Relaxed point defects in Ti2Ni7 (C2/m)

Each is one defect in a periodic cell, named by the atoms that it adds and removes. Nearby atoms may have rearranged, and its site needn't be the most stable one. Unless it was free, the lattice is the bulk crystal's, which may come from another functional.

One Ti vacancy (Ni56Ti15, net moment 6 μB), relaxed in r2SCAN:
71
Lattice="5.5709 3.5768 7.1214 6.4794 -1.7884 -7.1045 -4.0168 8.9419 -0.0056" pbc="T T T"
Ti 7.284 -0.018 -5.499
Ti 3.277 5.375 -5.512
Ni 5.653 1.768 -4.698
Ni 5.677 5.382 -4.707
Ni 1.626 7.148 -4.707
Ni 4.074 -0.007 -3.917
Ni 4.106 3.594 -3.915
Ni 4.109 7.15 -3.904
Ni 2.394 1.796 -3.189
Ni 6.416 3.565 -3.182
Ni 2.362 5.367 -3.18
Ni 6.386 -0.011 -3.145
Ni 4.842 1.779 -2.388
Ni 0.824 3.582 -2.394
Ni 4.843 5.373 -2.394
Ni 0.815 7.157 -2.393
Ni 4.858 8.93 -2.4
Ti 3.204 -0.001 -1.578
Ti 7.223 1.771 -1.572
Ti 3.225 3.547 -1.558
Ti 7.226 5.374 -1.587
Ti 3.194 7.165 -1.572
Ti -0.788 5.397 -1.545
Ni 1.599 1.77 -0.778
Ni 9.638 1.791 -0.781
Ni 5.617 3.585 -0.771
Ni 1.603 5.359 -0.762
Ni 9.634 5.362 -0.761
Ni -2.408 7.161 -0.771
Ni 5.629 7.159 -0.809
Ni 1.586 8.941 -0.666
Ni 4.034 1.761 0.047
Ni 0.001 3.56 0.001
Ni 8.014 3.571 0.014
Ni 3.994 5.384 0.013
Ni 8.045 7.161 0.007
Ni -3.987 8.938 -0.011
Ni 4.013 8.943 0.008
Ni 0.019 7.177 0.053
Ni 6.412 1.758 0.792
Ni 2.419 3.557 0.787
Ni 10.449 3.566 0.794
Ni -1.595 5.362 0.791
Ni 6.432 5.388 0.775
Ni 2.393 7.188 0.796
Ni -1.535 8.94 0.829
Ni 6.44 8.944 0.779
Ti 4.825 3.613 1.578
Ti 0.811 5.324 1.587
Ti 8.841 5.368 1.6
Ti 4.821 7.161 1.582
Ti 4.815 10.729 1.587
Ni 3.217 1.76 2.393
Ni 7.199 3.589 2.403
Ni 3.188 5.368 2.412
Ni 7.205 7.168 2.41
Ni 3.092 8.942 2.36
Ni 1.645 3.542 3.191
Ni 5.646 5.385 3.193
Ni 1.603 7.182 3.159
Ni 5.594 8.945 3.197
Ni 1.603 10.703 3.15
Ni 0.009 8.941 3.8
Ni 3.954 3.577 3.918
Ni 3.931 7.168 3.926
Ni 3.923 10.725 3.919
Ni 6.387 3.56 4.69
Ni 2.363 5.38 4.696
Ni 2.396 8.945 4.704
Ti 4.755 5.362 5.522
Ti 0.749 10.728 5.517

One Ni vacancy (Ni55Ti16), relaxed in r2SCAN:
71
Lattice="5.5709 3.5768 7.1214 6.4794 -1.7884 -7.1045 -4.0168 8.9419 -0.0056" pbc="T T T"
Ni 2.469 7.148 -7.072
Ti 7.323 -0.049 -5.443
Ti 3.305 5.41 -5.45
Ni 5.655 1.8 -4.707
Ni 5.67 5.36 -4.705
Ni 1.621 7.149 -4.678
Ni 4.072 0.008 -3.911
Ni 4.092 3.581 -3.917
Ni 6.351 0.036 -3.181
Ni 2.378 1.784 -3.177
Ni 6.417 3.574 -3.183
Ni 2.331 5.325 -3.179
Ni 6.325 7.155 -3.215
Ni 4.824 1.809 -2.395
Ni 0.802 3.552 -2.391
Ni 4.825 5.363 -2.433
Ni 0.832 7.152 -2.404
Ni 4.828 8.945 -2.44
Ti 3.263 7.153 -1.744
Ti 3.198 0.001 -1.575
Ti 7.227 1.793 -1.583
Ti 3.201 3.571 -1.576
Ti -0.822 5.36 -1.581
Ti 7.216 5.381 -1.599
Ti 7.212 8.937 -1.59
Ni 9.639 1.788 -0.767
Ni 5.619 3.586 -0.779
Ni 1.6 5.37 -0.789
Ni 9.629 5.365 -0.762
Ni -2.429 7.159 -0.762
Ni 5.616 7.157 -0.807
Ni 1.607 8.933 -0.795
Ni 1.592 1.777 -0.746
Ni 4.031 1.785 -0.002
Ni 0.006 3.566 0.023
Ni 8.038 3.58 0.006
Ni 4.012 5.376 -0.024
Ni 0.003 7.154 -0.012
Ni 8.039 7.172 0.025
Ni 4.024 8.931 -0.025
Ni 2.435 7.154 0.72
Ni 6.444 1.787 0.78
Ni 2.409 3.57 0.782
Ni 10.47 3.573 0.812
Ni -1.609 5.377 0.784
Ni 6.435 5.372 0.775
Ni -1.583 8.939 0.796
Ni 6.449 8.939 0.796
Ti 4.821 3.579 1.584
Ti 0.811 5.382 1.581
Ti 8.842 5.366 1.601
Ti 4.825 7.152 1.577
Ti 0.823 8.935 1.585
Ti 4.824 10.724 1.589
Ni 3.211 1.795 2.399
Ni 7.204 3.577 2.41
Ni 3.192 5.366 2.394
Ni 7.208 7.146 2.409
Ni 3.2 8.94 2.398
Ni 1.639 3.574 3.185
Ni 5.645 5.367 3.19
Ni 1.646 7.159 3.176
Ni 5.626 8.929 3.204
Ni 1.634 10.727 3.188
Ni 3.951 3.587 3.925
Ni 3.944 7.15 3.925
Ni 3.937 10.732 3.934
Ni 6.385 3.575 4.727
Ni 2.381 5.37 4.707
Ni 2.374 8.945 4.71
Ti 4.761 5.361 5.544
